Relaxed structures: Cr(110) on Ta2O5(111) (B-type pentoxide structure)

The metal film is strained to fit the substrate, and the learned potential PET-MAD placed it. DFT then relaxed the substrate's upper half and the film's two nearest planes, with the rest of the film rigid.

The substrate's slab alone (60 O and 24 Ta atoms), relaxed in r2SCAN+rVV10:
84
Lattice="6.3819 7.3254 0 -7.2874 7.3254 0 0 0 27.6656" pbc="T T F"
O -4.645 8.37 5.5
O 2.19 8.37 5.5
O -6.774 6.979 5.936
O 0.061 6.979 5.936
O -4.421 4.797 5.952
O 2.413 4.797 5.952
O 0.587 2.85 6.247
O 0.134 10.175 6.247
O -2.36 2.781 6.409
Ta -4.764 6.576 6.381
Ta 2.071 6.576 6.381
Ta -4.797 9.995 6.421
Ta 2.038 9.995 6.421
O -2.813 10.106 6.409
O -2.901 6.971 7.013
O 3.934 6.97 7.013
O -1.029 4.953 7.202
O -1.481 12.278 7.202
Ta -1.045 6.835 7.433
Ta 5.79 6.835 7.433
Ta -0.874 3.128 7.468
Ta -1.327 10.454 7.468
O -5.647 6.394 7.989
O 1.188 6.394 7.989
O -4.906 9.376 8.139
O 1.929 9.375 8.139
O -0.198 1.28 8.318
O -0.65 8.605 8.318
O 0.588 3.772 9.036
O 0.135 11.097 9.036
O -1.99 3.111 9.109
O -2.442 10.436 9.109
O -1.056 6.126 9.492
O -1.509 13.452 9.492
Ta 1.219 1.891 9.84
O -3.92 5.445 9.83
O 2.915 5.445 9.83
Ta 1.007 5.528 9.813
Ta 0.767 9.217 9.84
Ta 0.554 12.854 9.813
O -5.733 7.46 10.263
O 1.102 7.46 10.263
O -2.856 8.037 10.404
O 3.978 8.036 10.404
Ta -2.269 2.664 10.826
Ta -2.484 6.28 10.81
Ta 4.35 6.28 10.81
O -4.656 10.023 10.836
Ta -2.722 9.99 10.826
O 2.178 10.023 10.836
O -0.277 2.119 11.063
O -0.73 9.444 11.063
O 0.639 5.051 11.563
O 0.186 12.377 11.563
O -1.92 4.396 11.655
O -2.373 11.721 11.655
O -1.157 6.856 12.307
O 5.678 6.856 12.308
O -3.744 6.142 12.488
O 3.09 6.142 12.488
O -2.785 9.116 12.821
O 4.049 9.116 12.821
O -5.632 8.591 13.113
O 1.202 8.591 13.114
Ta -0.309 1.281 13.229
Ta -0.458 5.016 13.223
Ta -0.761 8.606 13.229
Ta -0.911 12.341 13.223
O -0.26 3.216 13.561
O -0.713 10.542 13.561
Ta -4.161 9.064 14.07
Ta 2.674 9.063 14.071
Ta -3.853 5.639 14.208
Ta 2.981 5.638 14.208
O 1 5.573 14.255
O 0.547 12.898 14.255
O -1.984 5.321 14.394
O -2.437 12.646 14.394
O 2.88 3.525 14.557
O 2.428 10.85 14.559
O -0.592 0.81 14.872
O -1.045 8.135 14.872
O -3.915 7.426 15.031
O 2.92 7.426 15.032

The substrate's slab alone (60 O and 24 Ta atoms), relaxed in r2SCAN+rVV10:
84
Lattice="6.3819 7.3254 0 -7.2874 7.3254 0 0 0 27.6656" pbc="T T F"
O -4.645 8.37 5.5
O 2.19 8.37 5.5
O -6.774 6.979 5.936
O 0.061 6.979 5.936
O -4.421 4.797 5.952
O 2.413 4.797 5.952
O 0.587 2.85 6.247
O 0.134 10.175 6.247
O -2.36 2.781 6.409
Ta -4.764 6.576 6.381
Ta 2.071 6.576 6.381
Ta -4.797 9.995 6.421
Ta 2.038 9.995 6.421
O -2.813 10.106 6.409
O -2.901 6.971 7.013
O 3.934 6.97 7.013
O -1.029 4.953 7.202
O -1.481 12.278 7.202
Ta -1.045 6.835 7.433
Ta 5.79 6.835 7.433
Ta -0.874 3.128 7.468
Ta -1.327 10.454 7.468
O -5.647 6.394 7.989
O 1.188 6.394 7.989
O -4.906 9.376 8.139
O 1.929 9.375 8.139
O -0.198 1.28 8.318
O -0.65 8.605 8.318
O 0.588 3.772 9.036
O 0.135 11.097 9.036
O -1.99 3.111 9.109
O -2.442 10.436 9.109
O -1.056 6.126 9.492
O -1.509 13.452 9.492
Ta 1.219 1.891 9.84
O -3.92 5.445 9.83
O 2.915 5.445 9.83
Ta 1.007 5.528 9.813
Ta 0.767 9.217 9.84
Ta 0.554 12.854 9.813
O -5.733 7.46 10.263
O 1.102 7.46 10.263
O -2.856 8.037 10.404
O 3.978 8.036 10.404
Ta -2.306 2.683 10.839
Ta -2.499 6.288 10.827
Ta 4.335 6.288 10.827
Ta -2.759 10.008 10.839
O -4.685 10.059 10.811
O 2.149 10.059 10.811
O -0.258 2.06 11.168
O -0.711 9.385 11.168
O -1.886 4.407 11.632
O 0.685 5.067 11.561
O -2.339 11.733 11.632
O 0.232 12.392 11.561
O -1.101 6.898 12.345
O 5.734 6.898 12.345
O -3.676 6.123 12.532
O 3.158 6.123 12.532
O -2.946 9.121 12.663
O 3.889 9.121 12.663
Ta -0.262 1.354 13.222
Ta -0.414 5.06 13.211
Ta -0.715 8.679 13.222
Ta -0.867 12.385 13.211
O -0.267 3.235 13.466
O -0.72 10.56 13.466
O -5.693 8.538 13.639
O 1.142 8.538 13.639
Ta -3.783 5.515 14.248
Ta 3.052 5.515 14.248
O 1.064 5.409 14.27
Ta -3.83 8.933 14.268
Ta 3.004 8.933 14.268
O 0.611 12.735 14.27
O -1.88 5.336 14.426
O -2.333 12.661 14.426
O -1.816 8.53 14.716
O 5.018 8.53 14.716
O -4.167 10.711 14.707
O 2.668 10.711 14.707
O -3.941 7.147 15.16
O 2.893 7.147 15.16

The strained film alone (64 Cr atoms), relaxed in r2SCAN+rVV10:
64
Lattice="6.3819 7.3254 0 -7.2874 7.3254 0 0 0 27.6656" pbc="T T F"
Cr -0.992 2.462 17.136
Cr 1.515 3.378 17.136
Cr -2.813 4.293 17.136
Cr -0.307 5.209 17.136
Cr -4.635 6.125 17.136
Cr 2.199 6.125 17.136
Cr -2.129 7.041 17.136
Cr 4.706 7.041 17.136
Cr -6.457 7.956 17.136
Cr 0.377 7.956 17.136
Cr -3.951 8.872 17.136
Cr 2.884 8.872 17.136
Cr -1.444 9.787 17.136
Cr 1.062 10.703 17.136
Cr -3.266 11.619 17.136
Cr -0.76 12.535 17.136
Cr 1.172 2.004 19.207
Cr -0.65 3.836 19.207
Cr 1.857 4.751 19.207
Cr -2.471 5.667 19.207
Cr 4.363 5.667 19.207
Cr 0.035 6.583 19.207
Cr -4.293 7.499 19.207
Cr 2.541 7.499 19.207
Cr -1.787 8.414 19.207
Cr 5.048 8.414 19.207
Cr 0.72 9.33 19.207
Cr -3.609 10.246 19.207
Cr 3.226 10.246 19.207
Cr -1.102 11.161 19.207
Cr 1.404 12.077 19.207
Cr -0.418 13.908 19.207
Cr -0.992 2.462 21.283
Cr 1.514 3.378 21.283
Cr -2.814 4.294 21.283
Cr -0.307 5.209 21.283
Cr -4.636 6.125 21.283
Cr 2.199 6.125 21.283
Cr -2.129 7.041 21.283
Cr 4.705 7.041 21.283
Cr -6.457 7.956 21.283
Cr 0.377 7.956 21.283
Cr -3.951 8.872 21.283
Cr 2.884 8.872 21.283
Cr -1.445 9.788 21.283
Cr 1.062 10.703 21.283
Cr -3.267 11.619 21.283
Cr -0.76 12.535 21.283
Cr 1.172 2.004 23.365
Cr -0.65 3.836 23.365
Cr 1.857 4.751 23.365
Cr -2.471 5.667 23.365
Cr 4.363 5.667 23.365
Cr 0.035 6.583 23.365
Cr -4.293 7.498 23.365
Cr 2.541 7.499 23.365
Cr -1.787 8.414 23.365
Cr 5.048 8.414 23.365
Cr 0.719 9.33 23.365
Cr -3.609 10.245 23.365
Cr 3.226 10.246 23.365
Cr -1.102 11.161 23.365
Cr 1.404 12.077 23.365
Cr -0.418 13.908 23.365
